Relaxed surfaces of CsTa3O8 (R-3c)

Miller indices refer to the conventional cell with roughly a = 10.3 Å, c = 29.5 Å. A slab's termination, or an adsorbate's site, needn't be the most stable one. Unless it was free, the lattice is the bulk crystal's, which may come from another functional.

A (01-12) slab (8 Cs, 64 O and 24 Ta atoms), relaxed in r2SCAN:
96
Lattice="10.1586 0 0 0 11.7157 0 0 0 31.6117" pbc="T T F"
O 2.961 6.778 8.449
O 0.035 2.817 9.609
Cs 5.044 3.128 9.642
O 9.412 0.179 9.651
Cs 0.122 8.475 9.659
O 5.7 6.101 9.761
O 4.905 8.701 9.768
Ta 3.888 6.998 9.915
Ta 0.854 1.152 10.153
O 8.404 5.155 10.649
O 7.868 2.118 10.733
O 6.683 11.01 10.704
O 2.397 2.128 10.847
O 7.327 8.031 10.777
O 1.563 11.226 10.909
Ta 9.185 3.515 11.147
O 3.481 5.421 11.073
O 2.642 7.993 11.094
Ta 8.203 0.256 11.231
Ta 5.914 9.319 11.241
Ta 6.888 6.197 11.256
O 0.031 1.436 11.867
O 0.75 3.989 11.911
O 9.392 10.634 11.997
O 5.852 4.754 12.077
O 4.266 9.895 12.1
O 5.102 7.329 12.157
Ta 1.929 2.662 12.711
Ta 0.943 11.131 12.786
Ta 4.166 5.343 12.856
Ta 3.186 8.465 12.88
O 8.607 3.333 12.996
O 7.805 0.801 13.062
O 7.484 6.666 13.108
O 6.639 9.246 13.097
O 2.273 0.796 13.176
O 3.389 3.645 13.385
O 2.783 6.629 13.405
O 1.67 9.523 13.46
Ta 9.102 1.824 14.102
Ta 6.14 7.665 14.086
O 0.688 2.682 14.19
O 10.078 0.131 14.273
O 5.207 5.958 14.409
O 4.408 8.555 14.393
Cs 10.12 5.771 14.494
Cs 5.108 11.59 14.516
O 8.314 2.18 15.768
O 6.924 8.039 15.843
Cs 5.118 4.448 17.118
Cs 10.13 10.345 17.096
O 0.671 1.664 17.219
O 10.031 4.261 17.202
O 5.16 10.088 17.338
O 4.392 7.537 17.421
Ta 9.098 2.554 17.526
Ta 6.136 8.395 17.51
O 3.409 0.696 18.152
O 2.297 3.589 18.206
O 1.69 6.574 18.227
O 2.806 9.423 18.436
O 8.599 0.973 18.515
O 7.754 3.553 18.503
O 7.433 9.418 18.55
O 6.631 6.886 18.616
Ta 1.893 1.754 18.731
Ta 0.913 4.876 18.756
Ta 4.136 10.803 18.826
Ta 3.15 7.557 18.9
O 0.813 0.324 19.511
O 10.136 2.889 19.455
O 9.386 5.465 19.535
O 5.846 11.3 19.614
O 4.329 6.23 19.701
O 5.048 8.783 19.744
Ta 9.324 0.9 20.371
Ta 8.35 4.021 20.356
Ta 7.035 9.963 20.38
O 2.437 2.226 20.517
O 1.598 4.798 20.539
Ta 6.053 6.704 20.464
O 3.516 10.708 20.703
O 7.911 2.188 20.835
O 2.683 8.091 20.765
O 7.37 8.101 20.879
O 8.555 10.925 20.908
O 6.834 5.064 20.963
Ta 4.225 9.067 21.459
Ta 1.191 3.221 21.697
O 0.174 1.518 21.843
O 9.538 4.118 21.85
Cs 4.957 1.744 21.952
Cs 0.035 7.091 21.969
O 5.044 7.402 22.003
O 5.826 10.04 21.96
O 2.118 3.44 23.162

A (01-12) slab (8 Cs, 64 O and 24 Ta atoms), relaxed in r2SCAN with the first 40 atoms held:
96
Lattice="10.1586 0 0 0 11.7157 0 0 0 31.4646" pbc="T T F"
Ta 0.995 0.351 12.616
Ta 4.084 6.209 12.616
O 9.419 1.226 12.787
O 5.819 7.084 12.787
O 5.02 4.501 12.863
O 0.059 10.359 12.863
Cs 0 4.295 13.01
Cs 5.079 10.153 13.01
O 1.744 0.727 14.334
O 3.335 6.585 14.334
Cs 5.079 3.017 15.659
Cs 0 8.875 15.659
O 0.059 2.81 15.806
O 5.02 8.668 15.806
O 9.419 0.227 15.882
O 5.819 6.085 15.882
Ta 0.995 1.102 16.053
Ta 4.084 6.96 16.053
O 8.491 5.139 16.835
O 6.747 10.996 16.835
O 7.848 2.152 16.926
O 7.39 8.009 16.926
O 2.369 2.1 17.015
O 2.71 7.958 17.015
O 3.547 5.398 17.071
O 1.533 11.255 17.071
Ta 8.247 0.308 17.427
Ta 9.242 3.463 17.365
Ta 6.991 6.166 17.427
Ta 5.995 9.32 17.365
O 0 1.454 18.142
O 0.793 4.009 18.105
O 5.079 7.312 18.142
O 4.286 9.867 18.105
O 5.873 4.756 18.18
O 9.365 10.614 18.18
Ta 1.912 2.599 18.858
Ta 4.163 5.303 18.919
Ta 3.168 8.457 18.858
Ta 0.916 11.16 18.919
O 10.001 1.352 8.187
O 4.385 4.62 8.232
O 5.237 7.21 8.187
O 0.694 10.478 8.232
Ta 6.032 5.52 8.706
Ta 9.206 11.378 8.706
O 1.619 3.721 9.219
O 3.46 9.579 9.219
O 2.185 0.695 9.301
O 2.894 6.553 9.301
O 7.704 0.61 9.465
O 6.677 3.887 9.504
O 7.534 6.468 9.465
O 8.561 9.745 9.504
Ta 0.863 2.051 9.697
Ta 3.155 4.694 9.743
Ta 4.217 7.909 9.697
Ta 1.924 10.552 9.743
O 9.306 2.503 10.504
O 5.181 5.826 10.451
O 5.932 8.361 10.504
O 10.057 11.684 10.451
O 4.29 3.348 10.57
O 0.789 9.206 10.57
Ta 8.175 1.125 11.291
Ta 5.995 3.777 11.328
Ta 7.063 6.983 11.291
Ta 9.243 9.635 11.328
O 1.472 1.896 11.553
O 2.755 5.226 11.603
O 3.608 7.754 11.553
O 2.324 11.084 11.603
O 7.368 5.126 11.789
O 7.87 10.984 11.789
O 6.695 2.123 11.963
O 8.543 7.981 11.963
O 8.615 3.408 19.23
O 6.623 9.266 19.23
O 2.324 0.755 19.35
O 7.795 0.776 19.262
O 2.755 6.613 19.35
O 7.443 6.634 19.262
O 3.439 3.602 19.431
O 1.641 9.46 19.431
Cs 5.022 0.132 20.178
Cs 0.057 5.99 20.178
Ta 9.163 1.822 20.278
Ta 6.075 7.68 20.278
O 0.777 2.708 20.428
O 4.303 8.566 20.428
O 10.139 0.084 20.482
O 5.099 5.941 20.482
O 8.321 1.975 21.85
O 6.917 7.833 21.85
Cs 6.984 4.51 21.986
Cs 8.254 10.368 21.986

A (10-11) slab (8 Cs, 64 O and 24 Ta atoms), relaxed in r2SCAN with the first 48 atoms held:
96
Lattice="10.1586 0 0 -5.0793 10.5574 0 0 0 32.9518" pbc="T T F"
Ta -3.168 9.248 12.416
O -1.668 8.11 12.747
O 3.547 8.459 12.724
O -0.739 2.48 12.765
O 2.369 0.366 13.332
Ta 0.995 1.75 13.278
O 7.848 0.394 13.43
Cs 5.079 5.792 13.463
O 0.059 5.755 13.714
O 5.873 8.815 13.954
Ta 4.163 9.727 14.072
O 1.744 3.25 14.198
Ta -0.916 7.331 14.323
O 0.793 8.243 14.441
O 0.059 0.746 14.682
Cs 5.079 0.709 14.932
O -2.31 6.107 14.965
Ta 0.995 4.75 15.117
O 2.369 6.135 15.063
O -0.739 4.021 15.63
O 3.412 8.948 15.648
O -1.533 8.599 15.671
Ta 1.912 7.81 15.979
O 0 6.501 16.31
Ta -1.912 5.191 16.641
O 1.533 4.402 16.949
O 6.747 4.053 16.973
O 0.739 8.98 16.991
Ta -0.995 8.251 17.504
O -2.369 6.866 17.558
Cs 0 1.735 17.688
O 2.31 6.895 17.656
O 5.02 1.698 17.939
O -0.793 4.758 18.18
Ta 0.916 5.67 18.298
O -1.744 9.751 18.423
Ta 5.995 3.274 18.549
O 4.286 4.186 18.667
O -0.059 7.247 18.907
O 7.39 2.05 19.19
Cs 5.079 7.21 19.158
Ta 4.084 0.693 19.343
O 2.71 2.078 19.289
O 6.612 4.542 19.897
O 1.668 4.892 19.874
O 0.739 10.521 19.855
Ta 3.168 3.753 20.205
O 5.079 2.444 20.536
O 4.805 6.829 7.373
O 5.198 2.503 8.264
O 3.014 4.651 8.3
O 2.02 1.621 8.682
Ta 4.224 6.087 8.812
Ta 3.432 2.883 8.858
O 7.851 3.741 8.883
O 5.065 9.804 9.496
Ta 6.322 3.409 9.625
O 5.663 5.229 9.709
O 3.337 7.373 9.915
Ta 0.949 0.803 10.087
O -0.749 1.715 10.202
Cs 0.088 9.206 10.345
O 3.996 3.149 10.511
O -2.715 10.15 10.744
O 2.714 10.202 10.818
Cs -0.078 4.706 10.91
Ta 4.115 8.837 10.906
O 6.81 2.451 11.224
O 1.527 2.095 11.432
O 5.837 8.049 11.371
Ta 8.268 1.313 11.756
O -5.071 10.544 12.04
Ta 7.03 1.092 20.906
O 3.45 0.318 21.19
O 4.338 4.921 21.194
O 3.358 10.471 21.199
O -3.877 9.061 21.253
O 7.445 2.817 21.787
Ta 6.108 4.268 21.755
O 2.758 2.872 21.858
O 5.864 0.721 22.415
O 0.588 0.673 22.525
O 6.77 5.788 22.549
Ta -2.931 10.016 22.506
Ta 4.249 1.771 22.563
Ta 4.328 9.754 22.837
O 4.407 7.802 22.891
Cs -0.061 3.322 23.223
O 5.164 3.294 23.199
O -2.174 8.356 23.213
Ta 6.231 7.425 23.6
O 3.327 0.749 23.776
O -4.203 9.403 24.016
O 3.159 10.25 24.051
Cs 0.492 9.227 24.64
O 6.193 6.764 25.198
